Relaxed structures from a DFT study of these cases:
- an O vacancy with 2 N in place of 2 O beside it near the interface of amorphous Al2O3 on amorphous InGaZnO4
- an O vacancy near the interface of amorphous Al2O3 on amorphous InGaZnO4

They can include metastable forms and reference structures, such as a clean host or a free molecule. Learned potentials proposed many of the starting structures, and made any amorphous part.

A periodic cell (Al52Ga20In20N2O155Zn20), relaxed in r2SCAN:
269
Lattice="11 0 0 0 11 0 0 0 25.6374" pbc="T T T"
O 7.578 9.494 0.243
O 0.293 9.934 0.237
Ga 8.307 3.785 0.319
In 2.571 3.959 0.512
Zn 6.938 0.272 0.702
Zn 3.552 0.591 0.706
O 5.744 7.182 0.71
Ga 5.671 5.279 1.14
O 8.97 5.364 1.103
In 3.588 7.532 1.067
O 1.408 7.738 1.127
In 9.429 9.11 1.055
O 5.847 3.232 1.207
In 10.969 6.16 1.186
O 3.822 5.419 1.276
O 9.104 2.679 1.585
Zn 0.008 2.911 1.649
O 3.344 9.855 1.598
O 0.41 0.984 1.745
O 3.109 2.238 1.699
Zn 1.472 9.646 1.849
O 0.963 4.482 2.189
O 5.834 0.336 2.376
O 9.726 7.577 2.52
O 8.814 10.615 2.477
Ga 5.839 2.168 2.65
O 6.367 5.501 2.923
Zn 8.473 5.876 2.954
Ga 10.388 0.313 3.102
O 4.27 7.734 3.071
Ga 2.907 2.084 3.504
Zn 8.883 2.904 3.484
O 0.421 9.745 3.52
In 4.261 9.915 3.493
O 1.087 6.722 3.72
O 7.23 2.093 3.863
O 4.664 2.713 4.003
Ga 1.34 4.883 3.997
Ga 10.773 7.986 4.007
In 7.378 10.928 4.125
O 2.931 0.406 4.204
O 9.488 4.555 4.184
In 6.037 7.358 4.184
Zn 5.136 4.699 4.289
Zn 2.91 7.106 4.302
O 1.648 3.029 4.404
O 6.018 9.406 4.441
O 10.135 1.457 4.527
O 3.241 5.184 4.646
O 7.971 6.933 4.769
Zn 1.613 10.236 5.047
O 2.935 8.853 5.122
O 8.734 10.035 5.492
Ga 5.753 2.438 5.67
Zn 0.073 2.977 5.653
In 8.314 5.017 5.85
O 10.652 8.111 5.815
N 6.345 4.218 5.918
O 0.816 4.916 5.922
O 6.525 0.83 5.951
O 5.053 6.907 6.049
In 2.723 4.072 6.448
In 9.755 0.508 6.487
In 8.59 8.162 6.528
O 4.082 2.363 6.662
Zn 0.094 6.458 6.825
O 0.812 10.741 6.756
In 3.848 8.311 6.922
O 9.624 2.624 7.046
Zn 2.683 0.938 7.138
O 1.407 2.537 7.208
Zn 5.548 5.428 7.252
O 4.099 10.388 7.344
N 9.179 6.202 7.385
O 1.724 7.636 7.617
In 6.316 10.761 7.663
O 6.992 8.778 7.782
Ga 0.792 9.243 7.875
O 3.943 4.582 8.127
O 8.415 0.335 8.157
In 8.096 2.42 8.548
O 6.087 1.982 8.627
Ga 4.359 2.727 8.573
O 10.136 9.062 8.705
In 0.141 3.109 8.804
Zn 8.389 5.608 9.04
O 4.259 8.259 9.042
O 3.307 1.171 9.126
O 6.164 5.895 9.117
O 1.952 9.749 9.333
Ga 3.852 10.173 9.253
Zn 2.227 7.525 9.542
O 10.875 1.181 9.575
O 9.213 3.854 9.589
In 6.345 8.081 9.636
O 5.671 10.42 9.79
Zn 1.601 0.536 10.049
O 1.617 3.913 10.003
In 9.365 10.873 10.013
Ga 4.714 5.25 10.181
Ga 9.988 7.905 10.192
O 8.28 7.141 10.317
O 4.504 3.389 10.391
O 0.472 6.898 10.401
Zn 6.066 1.27 10.543
O 8.039 1.449 10.595
O 3.245 6.374 10.68
Ga 2.828 3.014 11.18
O 9.786 9.366 11.366
In 1.153 5.309 11.62
O 2.13 1.4 11.661
In 9.127 2.786 11.777
O 3.4 9.34 11.772
O 5.467 5.907 11.873
Ga 4.243 7.485 11.898
O 5.914 8.471 11.939
Zn 7.543 6.277 12.016
O 5.192 1.205 12.23
O 10.904 3.646 12.249
O 8.121 4.526 12.406
Zn 5.013 10.305 12.371
O 2.802 4.245 12.526
O 10.092 1.024 12.777
Ga 0.919 1.241 13.02
Ga 9.81 8.946 13.167
O 8.317 7.744 13.263
Ga 2.307 9.09 13.28
Zn 4.362 4.914 13.353
O 0.563 8.261 13.423
O 3.304 7.328 13.452
O 0.521 5.603 13.641
Ga 5.905 2.033 13.668
O 7.766 2.167 13.735
Ga 6.695 8.435 13.766
O 1.558 10.733 13.866
O 5.858 3.845 13.981
Al 0.04 3.968 14.054
Al 7.739 4.048 14.058
O 6.253 10.188 14.051
O 0.981 2.49 14.323
Al 0.638 6.972 14.656
O 9.511 9.925 14.669
In 9.303 1.057 14.8
O 9.421 3.757 14.845
O 7.473 5.571 15.03
O 3.142 9.22 15.06
O 5.741 7.598 15.21
O 4.139 5.683 15.312
Al 3.67 7.496 15.288
O 5.313 1.447 15.359
Al 1.974 10.431 15.604
O 1.999 6.765 15.703
O 10.226 7.235 15.655
Al 6.181 10.926 15.658
O 3.076 3.391 15.822
Al 5.832 5.678 15.814
Al 8.65 6.489 16.045
Al 1.414 2.509 16.07
O 0.668 4.256 16.062
Al 2.464 5.042 16.063
O 7.814 0.322 16.218
Al 9.855 8.97 16.16
O 2.26 0.985 16.295
Al 4.599 2.753 16.405
O 8.188 8.233 16.367
O 0.526 9.651 16.356
O 10.543 1.862 16.48
Al 9.823 3.564 16.668
O 5.756 4.087 16.757
O 5.541 9.743 16.784
Al 6.515 8.207 16.928
O 8.078 2.802 17.249
O 8.93 5.136 17.186
O 3.969 7.66 17.281
O 6.644 6.376 17.362
Al 7.282 4.319 17.623
O 2.767 10.168 17.706
Al 7.895 1.147 17.78
O 2.526 5.211 17.838
O 4.309 1.933 17.926
Al 4.215 9.3 17.854
Al 2.652 1.051 18.138
O 1.551 2.575 18.05
Al 1.032 9.588 18.063
Al 2.747 6.872 18.328
O 10.327 3.509 18.496
O 10.177 9.093 18.476
Al 10.893 1.782 18.629
Al 1.165 4.301 18.633
O 1.383 7.949 18.553
O 6.486 0.525 18.65
O 9.328 0.803 18.748
O 6.739 8.492 18.71
O 0.878 0.199 18.822
O 0.125 5.745 18.876
Al 7.207 6.779 19.145
Al 9.464 5.045 19.208
O 7.473 4.744 19.332
O 8.949 6.838 19.314
Al 10.704 7.435 19.251
Al 5.125 1.515 19.477
O 4.561 9.343 19.64
Al 9.488 10.286 19.636
Al 6.388 9.963 19.797
O 3.344 0.895 19.89
O 3.466 6.737 19.942
O 1.883 4.244 20.339
O 0.455 1.916 20.439
O 5.955 6.387 20.352
O 5.994 2.805 20.461
O 8.006 10.159 20.506
Al 0.987 0.201 20.712
Al 4.851 7.763 20.745
Al 6.157 4.627 20.802
O 2.083 9.761 20.848
O 5.574 0.353 20.883
O 9.773 4.716 20.941
O 0.113 7.488 20.982
Al 3.77 10.48 20.954
Al 2.953 5.476 21.06
O 10.461 10.354 21.064
Al 1.3 3.002 21.477
O 6.208 8.777 21.463
O 4.38 4.58 21.648
Al 6.599 1.662 21.836
Al 0.056 5.795 21.807
Al 1.67 8.179 21.771
O 3.624 8.236 22.011
O 1.824 6.287 22.15
Al 7.594 9.619 22.142
O 8.269 2.348 22.262
O 7.192 4.865 22.314
Al 8.877 4.205 22.396
O 1.009 0.472 22.528
O 2.697 2.462 22.501
O 0.439 3.982 22.638
O 3.876 10.932 22.77
Al 4.144 3.377 22.934
Al 10.614 10.249 22.866
O 6.982 0.103 23.01
O 9.066 9.087 22.994
O 5.614 2.41 23.139
O 9.79 5.956 23.084
Al 2.476 0.861 23.312
O 0.772 8.864 23.269
O 5.033 6.44 23.633
Al 4.16 7.914 23.64
Al 6.586 5.758 23.737
Al 9.285 7.473 23.774
Al 5.353 10.829 23.767
Al 8.714 1.742 23.889
O 10.01 0.547 24.185
O 9.32 3.561 24.211
O 7.59 7.168 24.213
Al 0.108 3.954 24.337
O 5.375 9.12 24.271
O 4.057 3.471 24.702
O 2.839 8.072 24.761
O 2.16 0.564 24.977
Al 5.723 2.658 25.043
Al 1.053 8.41 25.013
O 6.694 4.598 25.114
O 5.201 0.82 25.245
O 7.507 1.96 25.19
O 0.992 5.172 25.221
O 10.28 7.682 25.23
Al 6.572 8.22 25.234
O 0.598 2.597 25.35
Al 0.451 0.763 25.511

A periodic cell (Al52Ga20In20N2O155Zn20, charge +1, net moment 1 μB), relaxed in r2SCAN:
269
Lattice="11 0 0 0 11 0 0 0 25.6374" pbc="T T T"
O 7.546 9.489 0.247
Ga 8.311 3.713 0.33
O 0.319 9.9 0.259
In 2.544 3.896 0.493
Zn 6.95 0.275 0.738
Zn 3.562 0.557 0.733
O 5.717 7.168 0.702
Ga 5.782 5.275 1.027
In 9.411 9.12 1.011
O 8.933 5.315 1.135
In 3.587 7.49 1.089
O 5.907 3.212 1.184
In 10.928 6.135 1.153
O 1.41 7.686 1.175
O 3.888 5.284 1.408
O 9.102 2.637 1.636
O 0.421 0.96 1.745
O 3.124 2.217 1.722
Zn 0.012 2.886 1.652
O 3.372 9.821 1.659
Zn 1.483 9.602 1.871
O 0.924 4.496 2.18
O 5.918 0.406 2.461
O 9.652 7.595 2.486
O 8.803 10.606 2.464
Ga 5.897 2.249 2.697
O 6.306 5.421 2.883
Zn 8.462 5.865 2.955
Ga 10.386 0.278 3.086
O 4.194 7.579 3.104
Zn 4.364 4.789 3.312
Ga 2.926 2.058 3.533
Zn 8.97 2.867 3.54
O 0.425 9.723 3.547
In 4.281 9.825 3.552
O 0.889 6.697 3.892
O 7.216 2.298 3.992
O 4.651 2.882 3.961
Ga 10.617 8.036 3.999
O 9.772 4.537 4.144
Ga 0.945 4.808 4.063
In 7.345 10.87 4.115
In 6.004 7.14 4.212
O 2.999 0.391 4.26
O 1.567 2.978 4.33
Zn 2.734 7.106 4.283
O 6.082 9.213 4.314
O 10.099 1.388 4.52
O 3.008 5.194 4.598
O 7.992 6.724 4.774
O 2.987 8.815 5.141
Zn 1.655 10.212 5.074
O 8.721 9.979 5.445
Ga 5.923 2.524 5.617
Zn 0.28 2.659 5.721
O 6.383 0.741 5.823
O 10.532 8.067 5.827
In 8.626 4.876 5.874
O 0.783 4.85 6.09
O 5.105 6.724 6.09
In 2.807 4.089 6.42
In 9.733 0.439 6.501
Zn 0.598 6.651 6.504
In 8.51 8.157 6.535
O 4.222 2.431 6.597
N 6.925 3.841 6.631
O 0.762 10.708 6.708
In 3.995 8.257 6.923
O 9.792 2.614 7.004
Zn 2.886 0.946 7.077
O 1.592 2.471 7.209
Zn 5.732 5.304 7.3
O 4.113 10.355 7.332
N 8.889 6.225 7.488
O 1.796 7.75 7.579
O 6.905 8.793 7.733
In 6.299 10.826 7.663
Ga 0.804 9.327 7.943
O 8.365 0.453 8.088
O 4.019 4.586 8.087
In 7.94 2.625 8.241
Ga 4.389 2.727 8.576
O 6.031 1.851 8.681
O 10.104 9.088 8.658
In 0.147 3.066 8.754
O 4.259 8.244 9.035
O 3.347 1.141 9.112
Zn 8.272 5.556 9.229
O 6.185 5.921 9.195
Ga 3.87 10.163 9.265
O 10.925 1.114 9.45
O 1.965 9.744 9.374
O 9.164 3.815 9.513
Zn 2.243 7.572 9.556
In 6.348 8.139 9.672
O 5.696 10.352 9.806
Zn 1.635 0.563 10.045
O 1.594 3.917 9.957
In 9.327 10.961 9.975
Ga 4.717 5.273 10.226
Ga 9.978 7.962 10.183
O 0.458 6.928 10.334
O 8.275 7.201 10.345
O 4.485 3.419 10.378
Zn 6.107 1.227 10.571
O 8.03 1.454 10.599
O 3.234 6.393 10.684
Ga 2.81 3.043 11.162
O 9.79 9.432 11.328
In 1.131 5.335 11.577
O 2.121 1.431 11.654
In 9.09 2.818 11.725
O 3.395 9.355 11.77
O 5.441 5.924 11.914
Ga 4.232 7.496 11.926
O 5.902 8.478 11.971
Zn 7.515 6.331 12.067
O 5.179 1.214 12.228
O 10.867 3.687 12.197
O 8.095 4.561 12.381
Zn 4.994 10.319 12.405
O 2.777 4.279 12.496
O 10.088 1.07 12.762
Ga 0.91 1.263 13.017
Ga 9.804 8.995 13.126
O 8.313 7.79 13.261
Ga 2.292 9.115 13.278
Zn 4.323 4.914 13.378
O 0.546 8.285 13.395
O 3.269 7.353 13.461
O 0.519 5.62 13.612
Ga 5.891 2.049 13.666
O 7.751 2.197 13.724
Ga 6.692 8.467 13.79
O 1.543 10.757 13.865
O 5.84 3.86 13.975
Al 0.012 3.99 14
Al 7.723 4.071 14.04
O 6.238 10.216 14.065
O 0.98 2.538 14.297
Al 0.63 6.989 14.627
O 9.5 9.963 14.632
In 9.286 1.093 14.782
O 9.413 3.793 14.824
O 7.459 5.596 15.017
O 3.123 9.242 15.063
O 5.732 7.624 15.22
O 4.125 5.708 15.313
Al 3.646 7.517 15.295
O 5.304 1.471 15.363
O 10.211 7.255 15.617
Al 1.954 10.451 15.608
O 1.974 6.783 15.7
Al 6.171 10.954 15.671
O 3.064 3.414 15.818
Al 5.82 5.706 15.814
Al 8.643 6.508 16.033
Al 1.399 2.531 16.055
O 0.656 4.276 16.087
Al 2.442 5.062 16.067
Al 9.841 8.99 16.098
O 7.811 0.338 16.217
O 2.244 1.007 16.289
Al 4.589 2.779 16.403
O 8.185 8.258 16.359
O 0.499 9.67 16.358
O 10.535 1.883 16.455
Al 9.832 3.591 16.653
O 5.748 4.113 16.754
O 5.534 9.766 16.798
Al 6.514 8.231 16.933
O 8.078 2.821 17.238
O 8.93 5.158 17.179
O 3.954 7.678 17.282
O 6.645 6.4 17.361
Al 7.282 4.336 17.609
O 2.749 10.187 17.705
Al 7.901 1.167 17.775
O 2.523 5.227 17.841
O 4.303 1.952 17.924
Al 4.198 9.319 17.854
Al 2.643 1.068 18.132
O 1.542 2.584 18.056
Al 1.008 9.599 18.067
Al 2.739 6.886 18.332
O 10.322 3.523 18.495
O 10.184 9.105 18.524
Al 10.892 1.799 18.641
Al 1.161 4.313 18.625
O 1.382 7.965 18.568
O 6.491 0.547 18.655
O 6.742 8.508 18.718
O 0.872 0.208 18.837
O 9.326 0.823 18.756
O 0.128 5.758 18.899
Al 7.207 6.793 19.142
Al 9.463 5.055 19.204
O 7.467 4.751 19.324
O 8.947 6.843 19.327
Al 10.7 7.451 19.267
Al 5.124 1.532 19.471
O 4.56 9.357 19.645
Al 9.49 10.307 19.649
Al 6.391 9.983 19.789
O 3.344 0.912 19.892
O 3.467 6.746 19.944
O 1.893 4.243 20.338
O 5.96 6.4 20.36
O 0.455 1.919 20.456
O 5.993 2.813 20.473
O 8.004 10.175 20.515
Al 0.987 0.204 20.721
Al 4.851 7.775 20.742
Al 6.168 4.634 20.784
O 5.575 0.365 20.888
O 9.772 4.716 20.939
O 2.091 9.769 20.872
Al 3.775 10.503 20.949
O 0.109 7.494 21.003
Al 2.958 5.478 21.055
O 10.458 10.366 21.085
Al 1.315 3.004 21.474
O 6.202 8.784 21.485
O 4.388 4.591 21.662
Al 6.598 1.664 21.832
Al 0.056 5.791 21.797
Al 1.677 8.172 21.77
O 3.62 8.207 22.027
Al 7.601 9.62 22.142
O 1.822 6.274 22.152
O 8.274 2.338 22.269
O 7.207 4.856 22.301
Al 8.891 4.184 22.389
O 2.702 2.466 22.524
O 1.012 0.469 22.552
O 0.429 3.965 22.634
O 3.885 10.932 22.777
Al 4.153 3.383 22.939
Al 10.629 10.236 22.872
O 6.995 0.1 23.029
O 9.072 9.082 23.005
O 9.798 5.934 23.097
O 5.615 2.397 23.155
Al 2.486 0.855 23.321
O 0.787 8.852 23.29
Al 4.154 7.89 23.649
Al 6.608 5.758 23.703
O 5.044 6.425 23.688
Al 9.293 7.461 23.76
Al 5.36 10.815 23.77
Al 8.717 1.707 23.883
O 10.021 0.524 24.218
O 9.333 3.53 24.235
O 7.597 7.166 24.218
Al 0.114 3.937 24.328
O 5.351 9.11 24.282
O 4.074 3.478 24.721
O 2.842 8.017 24.799
O 2.183 0.546 24.994
Al 5.724 2.614 25.039
Al 1.059 8.379 25.023
O 6.728 4.6 25.087
O 7.522 1.942 25.197
O 1.008 5.156 25.215
O 10.284 7.658 25.233
Al 6.556 8.21 25.22
O 5.211 0.793 25.272
O 0.631 2.588 25.36
Al 0.47 0.738 25.513

A periodic cell (Al52Ga20In20N2O155Zn20, charge +1, net moment 1 μB), relaxed in r2SCAN:
269
Lattice="11 0 0 0 11 0 0 0 25.6374" pbc="T T T"
O 7.544 9.492 0.237
O 0.297 9.908 0.239
Ga 8.303 3.733 0.333
In 2.527 3.891 0.495
Zn 6.96 0.279 0.733
Zn 3.559 0.549 0.722
O 5.701 7.177 0.699
Ga 5.763 5.284 1.023
In 9.401 9.113 1.018
In 3.57 7.501 1.088
O 5.879 3.217 1.167
O 8.943 5.314 1.164
In 10.944 6.145 1.221
O 1.4 7.71 1.152
O 3.869 5.291 1.396
O 9.068 2.629 1.631
Zn 10.971 2.884 1.641
O 0.402 0.964 1.737
O 3.114 2.205 1.718
O 3.348 9.824 1.652
Zn 1.457 9.623 1.854
O 0.925 4.446 2.186
O 5.875 0.385 2.431
O 8.769 10.63 2.447
O 9.604 7.612 2.507
Ga 5.842 2.224 2.654
O 6.276 5.43 2.883
Zn 8.443 5.861 2.986
Ga 10.353 0.297 3.075
O 4.154 7.586 3.111
Zn 4.346 4.799 3.301
Ga 2.869 2.046 3.522
Zn 8.903 2.88 3.532
O 0.388 9.738 3.518
In 4.224 9.816 3.558
O 0.857 6.675 3.693
O 4.611 2.863 3.937
O 7.165 2.253 3.951
Ga 10.632 8.02 4.002
Ga 0.95 4.823 4.064
In 7.314 10.868 4.093
O 9.71 4.516 4.164
In 5.97 7.16 4.213
O 2.956 0.389 4.271
Zn 2.656 7.108 4.271
O 6.032 9.236 4.324
O 1.562 2.977 4.379
O 10.076 1.4 4.527
O 2.989 5.206 4.572
O 7.94 6.71 4.803
O 2.895 8.812 5.127
Zn 1.576 10.215 5.06
Ga 5.808 2.49 5.54
O 8.655 9.97 5.461
Zn 0.186 2.746 5.732
O 6.401 0.771 5.837
O 10.597 8.106 5.808
O 0.757 4.878 6.038
In 8.67 4.899 5.958
O 5.022 6.791 6.075
N 6.696 4.048 6.313
In 2.743 4.104 6.391
In 9.702 0.428 6.469
In 8.548 8.092 6.524
O 4.155 2.421 6.572
O 0.748 10.731 6.732
Zn 0.165 6.525 6.907
In 3.853 8.258 6.919
O 9.641 2.644 7.009
Zn 2.823 0.953 7.055
O 1.505 2.497 7.223
Zn 5.63 5.406 7.278
O 4.097 10.361 7.289
N 9.252 6.233 7.468
O 1.723 7.68 7.633
In 6.324 10.77 7.612
O 6.96 8.76 7.744
Ga 0.803 9.3 7.924
O 8.407 0.342 8.132
O 3.972 4.591 8.05
In 8.125 2.43 8.549
Ga 4.395 2.765 8.523
O 6.113 1.99 8.58
O 10.149 9.104 8.742
In 0.184 3.134 8.79
O 4.265 8.273 9.022
O 3.372 1.188 9.074
Zn 8.403 5.623 9.096
O 6.196 5.91 9.147
Ga 3.876 10.189 9.212
O 1.982 9.793 9.337
O 10.894 1.196 9.525
O 9.247 3.862 9.571
Zn 2.26 7.55 9.567
In 6.358 8.117 9.647
O 5.698 10.427 9.731
Zn 1.643 0.605 10
O 1.644 3.946 9.989
In 9.396 10.894 10.025
Ga 4.779 5.272 10.247
Ga 10.01 7.929 10.22
O 8.298 7.176 10.334
O 4.534 3.416 10.353
O 0.506 6.928 10.413
Zn 6.078 1.265 10.513
O 8.056 1.461 10.573
O 3.298 6.393 10.681
Ga 2.862 3.046 11.161
O 9.802 9.389 11.387
O 2.153 1.433 11.632
In 1.164 5.323 11.628
In 9.139 2.792 11.787
O 3.413 9.345 11.779
O 5.502 5.929 11.919
Ga 4.266 7.505 11.918
O 5.931 8.499 11.927
Zn 7.576 6.303 12.045
O 5.215 1.216 12.205
O 10.921 3.658 12.244
O 8.138 4.538 12.399
Zn 5.002 10.324 12.399
O 2.831 4.269 12.508
O 10.112 1.033 12.757
Ga 0.941 1.26 12.998
Ga 9.826 8.968 13.187
O 8.331 7.766 13.276
Ga 2.311 9.093 13.28
Zn 4.368 4.929 13.384
O 0.572 8.269 13.433
O 3.312 7.331 13.459
O 0.535 5.612 13.647
Ga 5.921 2.039 13.655
O 7.784 2.174 13.715
Ga 6.707 8.453 13.772
O 1.573 10.749 13.845
O 5.873 3.848 13.974
Al 0.051 3.977 14.057
Al 7.749 4.059 14.053
O 6.251 10.202 14.05
O 0.993 2.496 14.314
Al 0.646 6.98 14.668
O 9.526 9.943 14.688
In 9.318 1.069 14.796
O 9.429 3.76 14.841
O 7.485 5.582 15.027
O 3.149 9.231 15.057
O 5.749 7.611 15.209
O 5.319 1.458 15.345
O 4.151 5.693 15.319
Al 3.677 7.508 15.295
Al 1.979 10.447 15.586
O 2.009 6.773 15.713
O 10.236 7.247 15.669
Al 6.185 10.94 15.659
O 3.085 3.4 15.817
Al 5.845 5.692 15.817
Al 8.658 6.502 16.049
Al 1.424 2.513 16.065
O 0.676 4.26 16.06
Al 2.472 5.048 16.068
O 7.817 0.337 16.213
Al 9.867 8.983 16.186
O 2.273 0.99 16.291
Al 4.61 2.763 16.396
O 8.194 8.246 16.367
O 0.546 9.659 16.351
O 10.554 1.866 16.476
Al 9.833 3.568 16.667
O 5.768 4.096 16.75
O 5.55 9.755 16.787
Al 6.525 8.219 16.929
O 8.94 5.142 17.187
O 8.091 2.808 17.251
O 3.976 7.67 17.284
O 6.654 6.387 17.361
Al 7.292 4.323 17.618
O 2.783 10.183 17.722
Al 7.905 1.153 17.777
O 2.533 5.214 17.842
O 4.325 1.941 17.919
Al 4.227 9.309 17.859
Al 2.668 1.059 18.133
O 1.56 2.575 18.052
Al 1.052 9.598 18.055
Al 2.751 6.878 18.325
O 10.34 3.512 18.496
O 10.177 9.097 18.451
Al 10.903 1.783 18.63
Al 1.172 4.301 18.633
O 1.39 7.959 18.558
O 6.498 0.532 18.655
O 9.335 0.806 18.748
O 6.743 8.499 18.715
O 0.881 0.196 18.829
O 0.136 5.749 18.88
Al 7.213 6.785 19.143
Al 9.472 5.05 19.198
Al 10.711 7.44 19.244
O 7.475 4.749 19.328
O 8.956 6.843 19.312
Al 5.136 1.524 19.472
O 4.571 9.35 19.65
Al 9.498 10.286 19.628
Al 6.399 9.971 19.795
O 3.357 0.911 19.89
O 3.468 6.74 19.941
O 1.888 4.239 20.343
O 0.46 1.91 20.447
O 5.962 6.394 20.357
O 6 2.81 20.468
O 8.017 10.156 20.507
Al 0.991 0.195 20.713
Al 4.854 7.769 20.744
Al 6.168 4.629 20.788
O 5.585 0.36 20.888
O 9.777 4.719 20.933
O 2.1 9.765 20.862
Al 3.782 10.5 20.947
O 0.117 7.492 20.98
Al 2.957 5.476 21.055
O 10.47 10.339 21.062
Al 1.302 3 21.479
O 6.21 8.779 21.481
O 4.386 4.585 21.656
Al 6.601 1.664 21.834
Al 0.054 5.797 21.793
Al 1.679 8.171 21.765
O 3.621 8.204 22.023
O 1.819 6.274 22.15
Al 7.605 9.618 22.141
O 8.275 2.344 22.267
O 7.208 4.858 22.301
Al 8.894 4.192 22.388
O 1.008 0.46 22.541
O 2.693 2.463 22.519
O 0.419 3.966 22.639
O 3.883 10.932 22.771
Al 4.144 3.381 22.936
Al 10.625 10.23 22.861
O 6.993 0.099 23.022
O 9.075 9.082 23.002
O 5.61 2.401 23.148
O 9.793 5.943 23.087
Al 2.48 0.852 23.315
O 0.78 8.844 23.279
Al 4.15 7.886 23.647
Al 6.606 5.762 23.702
O 5.04 6.42 23.675
Al 9.29 7.463 23.77
Al 5.358 10.812 23.764
Al 8.716 1.721 23.884
O 10.016 0.534 24.2
O 9.323 3.545 24.237
O 7.591 7.171 24.215
Al 0.103 3.956 24.337
O 5.347 9.107 24.274
O 4.061 3.476 24.715
O 2.835 8.017 24.788
O 2.172 0.55 24.988
Al 5.712 2.609 25.032
Al 1.046 8.373 25.017
O 6.73 4.617 25.095
O 7.51 1.948 25.189
O 0.992 5.167 25.237
O 10.274 7.654 25.24
Al 6.55 8.215 25.22
O 5.203 0.792 25.26
O 0.616 2.592 25.353
Al 0.457 0.743 25.502
